Relaxed point defects in Gd3BiO3 (C2/m)

Each is one defect in a periodic cell, named by the atoms that it adds and removes. Nearby atoms may have rearranged, and its site needn't be the most stable one. Unless it was free, the lattice is the bulk crystal's, which may come from another functional.

One O vacancy (Bi12Gd36O35), relaxed in r2SCAN:
83
Lattice="6.659 -9.8845 -0.0026 0.9602 -5.9307 10.437 -11.3976 -15.8152 20.8791" pbc="T T T"
Bi 3.279 -7.934 3.319
O 0.207 -5.937 4.279
Gd -0.89 -3.961 4.61
Gd 1.859 -9.887 5.838
Gd 1.858 -5.932 5.881
O 0.767 -7.924 6.169
O 0.763 -3.944 6.175
Bi 4.386 -11.871 7.1
Bi -2.277 -5.937 7.102
Gd 6.758 -13.84 8.305
Gd 0.086 -11.861 8.293
Gd 0.096 -7.912 8.299
O 1.267 -5.934 8.296
O 1.235 -13.837 8.373
O 1.242 -9.888 8.398
Gd 3.228 -13.831 9.405
Gd 3.243 -9.9 9.415
Gd -3.435 -7.928 9.406
O 5.491 -13.826 10.265
O -1.113 -11.858 10.299
O -1.151 -7.924 10.274
O 3.072 -15.821 10.568
O 3.031 -11.869 10.574
O -3.621 -9.889 10.575
Gd 5.321 -15.82 11.366
Gd -1.305 -13.827 11.453
Gd -1.312 -9.884 11.453
O 0.696 -17.79 12.48
O 0.689 -13.842 12.484
O 0.686 -9.909 12.478
Gd 1.842 -15.818 12.574
Gd 1.849 -11.877 12.589
Gd -4.819 -9.885 12.579
Bi 4.23 -17.777 13.751
Bi -2.456 -15.807 13.771
Bi -2.454 -11.862 13.78
O 1.162 -19.768 14.702
O 1.163 -15.818 14.697
O -5.51 -13.845 14.707
Gd 0.067 -17.795 15.027
Gd 0.074 -13.84 15.039
Gd -6.596 -11.86 15.03
Gd 2.814 -19.771 16.278
Gd -3.849 -17.795 16.284
Gd -3.856 -13.844 16.286
O 1.728 -17.79 16.601
O -4.941 -15.824 16.61
O -4.936 -11.862 16.601
Bi -1.316 -19.761 17.531
Bi -1.318 -15.817 17.53
Bi -7.991 -13.845 17.561
Gd 1.043 -21.748 18.726
Gd -5.653 -15.819 18.739
Gd -5.599 -19.767 18.76
O -4.464 -17.784 18.846
O -4.471 -13.846 18.823
O -4.456 -21.749 18.855
Gd -2.448 -21.726 19.852
Gd -2.464 -17.787 19.856
Gd -9.214 -15.811 19.978
O -0.129 -21.726 20.741
O -6.805 -19.783 20.749
O -6.828 -15.815 20.751
O -2.606 -23.657 21.034
O -2.659 -19.758 21.012
O -9.29 -17.85 21.042
Gd -0.34 -23.715 21.874
Gd -7.013 -21.758 21.89
Gd -7.006 -17.793 21.883
O -5.015 -21.734 22.909
O -5.015 -17.79 22.928
Gd -3.815 -23.644 23.026
Gd -3.863 -19.758 23.017
Gd -10.478 -17.879 23.037
Bi -1.506 -25.699 24.198
Bi -8.153 -19.78 24.221
O -4.539 -27.673 25.147
O -4.542 -23.742 25.135
Gd -5.637 -21.755 25.484
Gd -5.66 -25.712 25.562
Gd -2.878 -27.678 26.72
O -3.958 -25.703 27.069
Bi -7.03 -23.716 28.011
